Relaxed structures from a DFT study of the aqueous equilibrium [CeF3(H2O)3] ⇌ [CeF3(OH)(H2O)2]⁻ + H⁺

They can include metastable forms and fragments. Learned potentials proposed many of the starting structures.

A dissolved species with 12 outer waters (1 Ce, 3 F, 33 H and 17 O atoms, charge -1, doublet), relaxed in B3LYP-D4 in a continuum of water:
54
pbc="F F F"
Ce 0.024 0.557 -0.161
F -2.232 1.082 0.138
F -0.19 -1.266 1.403
F 0.791 2.588 -0.8
O -0.351 -2.932 -1.9
O 1.455 -0.965 -1.415
O 2.765 0.315 0.56
H 1.636 -0.637 -2.314
H 2.655 -0.176 -0.291
H 0.314 -2.213 -1.702
H 2.736 -0.403 1.235
H -0.765 -3.144 -1.036
O -0.915 0.768 -2.621
H -1.579 1.494 -2.59
H -1.419 -0.044 -2.895
O 0.257 1.588 2.192
H 0.378 2.542 2.422
H -0.364 1.187 2.839
O -1.408 -0.189 3.57
H -2.3 -0.049 3.171
H -0.948 -0.721 2.884
O -2.194 -1.529 -3.248
H -2.136 -1.762 -4.187
H -1.535 -2.121 -2.788
O 0.771 4.23 2.641
H 1.286 4.378 3.449
H 1.425 4.311 1.895
O -3.747 0.121 2.105
H -3.921 -0.809 1.831
H -3.235 0.505 1.353
O 2.319 -2.013 2.044
H 1.367 -1.799 1.912
H 2.556 -2.497 1.218
O 2.854 -3.027 -0.497
H 2.341 -2.27 -0.916
H 2.354 -3.824 -0.725
O 1.472 0.606 -3.998
H 1.298 0.13 -4.823
H 0.584 0.744 -3.595
O 4.43 2.423 1
H 3.895 1.614 0.805
H 5.147 2.417 0.348
O 2.394 4.251 0.468
H 1.798 3.66 -0.057
H 3.174 3.681 0.664
O -2.833 2.645 -1.911
H -3.724 2.46 -2.245
H -2.749 2.111 -1.082
O -1.575 -3.317 0.616
H -1.286 -4.11 1.092
H -1.029 -2.571 0.985
O -4.121 -2.538 1.343
H -4.687 -2.623 0.561
H -3.232 -2.859 1.052
